Relaxed surfaces of AlTa4Ir5 (P2/m)

Miller indices refer to the conventional cell with roughly a = 4.7 Å, b = 2.9 Å, c = 22.6 Å, beta = 91.3°. A slab's termination, or an adsorbate's site, needn't be the most stable one. Unless it was free, the lattice is the bulk crystal's, which may come from another functional.

A (001) slab (2 Al, 10 Ir and 8 Ta atoms), relaxed in RPBE:
20
Lattice="2.9174 0 0 0 4.7785 0 0 0 35.7275" pbc="T T F"
Al 0 1.604 7.462
Ir 1.459 3.986 7.484
Ta 0 3.995 9.627
Ir 1.459 1.612 9.762
Ir 1.459 3.439 12.003
Ta 0 1.06 12.064
Ir 1.459 0.352 14.349
Ta 0 2.755 14.39
Ir 1.459 2.031 16.698
Ta 0 4.426 16.693
Ta 0 1.33 19.034
Ir 1.459 3.725 19.03
Ta 0 3.001 21.337
Ir 1.459 0.626 21.378
Ir 1.459 2.317 23.724
Ta 0 4.696 23.663
Ir 1.459 4.144 25.965
Ta 0 1.761 26.101
Ir 1.459 1.77 28.243
Al 0 4.152 28.266

A (001) slab with H added as an adsorbate (4 Al, 1 H, 20 Ir and 16 Ta atoms), relaxed in RPBE with the first 32 atoms held:
41
Lattice="2.9174 4.7785 0 -2.9174 4.7785 0 0 0 35.7275" pbc="T T F"
Al 0 1.604 6.212
Ir -1.459 3.986 6.234
Ir 1.459 3.986 6.234
Al 0 6.382 6.212
Ta 0 3.995 8.377
Ta 0 8.774 8.377
Ir -1.459 6.391 8.512
Ir 1.459 6.391 8.512
Ta 0 1.06 10.814
Ir -1.459 3.439 10.753
Ir 1.459 3.439 10.753
Ta 0 5.839 10.814
Ta 0 2.755 13.14
Ir -1.459 5.13 13.099
Ir 1.459 5.13 13.099
Ta 0 7.533 13.14
Ta 0 4.426 15.443
Ir -1.459 6.809 15.448
Ir 1.459 6.809 15.448
Ta 0 9.205 15.443
Ta 0 1.33 17.784
Ir -1.459 3.725 17.78
Ir 1.459 3.725 17.78
Ta 0 6.108 17.784
Ta 0 3.001 20.087
Ir -1.459 5.404 20.128
Ir 1.459 5.404 20.128
Ta 0 7.78 20.087
Ta 0 4.696 22.413
Ta 0 9.474 22.413
Ir -1.459 7.096 22.474
Ir 1.459 7.096 22.474
Ir -1.459 4.13 24.746
Ta -0.009 1.724 24.802
Ir 1.459 4.081 24.765
Ta 0.009 6.502 24.802
Al -0.036 3.997 26.986
Ir -1.46 6.21 27.016
Ir 1.458 6.438 26.958
Al 0.035 8.775 26.987
H 1.452 2.425 28.322

A (001) slab with H added as an adsorbate (4 Al, 1 H, 20 Ir and 16 Ta atoms), relaxed in RPBE with the first 32 atoms held:
41
Lattice="2.9174 4.7785 0 -2.9174 4.7785 0 0 0 35.7275" pbc="T T F"
Al 0 1.604 6.212
Ir -1.459 3.986 6.234
Ir 1.459 3.986 6.234
Al 0 6.382 6.212
Ta 0 3.995 8.377
Ta 0 8.774 8.377
Ir -1.459 6.391 8.512
Ir 1.459 6.391 8.512
Ta 0 1.06 10.814
Ir -1.459 3.439 10.753
Ir 1.459 3.439 10.753
Ta 0 5.839 10.814
Ta 0 2.755 13.14
Ir -1.459 5.13 13.099
Ir 1.459 5.13 13.099
Ta 0 7.533 13.14
Ta 0 4.426 15.443
Ir -1.459 6.809 15.448
Ir 1.459 6.809 15.448
Ta 0 9.205 15.443
Ta 0 1.33 17.784
Ir -1.459 3.725 17.78
Ir 1.459 3.725 17.78
Ta 0 6.108 17.784
Ta 0 3.001 20.087
Ir -1.459 5.404 20.128
Ir 1.459 5.404 20.128
Ta 0 7.78 20.087
Ta 0 4.696 22.413
Ta 0 9.474 22.413
Ir -1.459 7.096 22.474
Ir 1.459 7.096 22.474
Ta 0 1.699 24.804
Ir -1.455 4.095 24.759
Ir 1.455 4.095 24.759
Ta 0 6.51 24.778
Al 0 4.185 26.97
Ir -1.474 6.388 27.015
Ir 1.474 6.388 27.015
Al 0 8.758 27.011
H 0 2.319 27.916
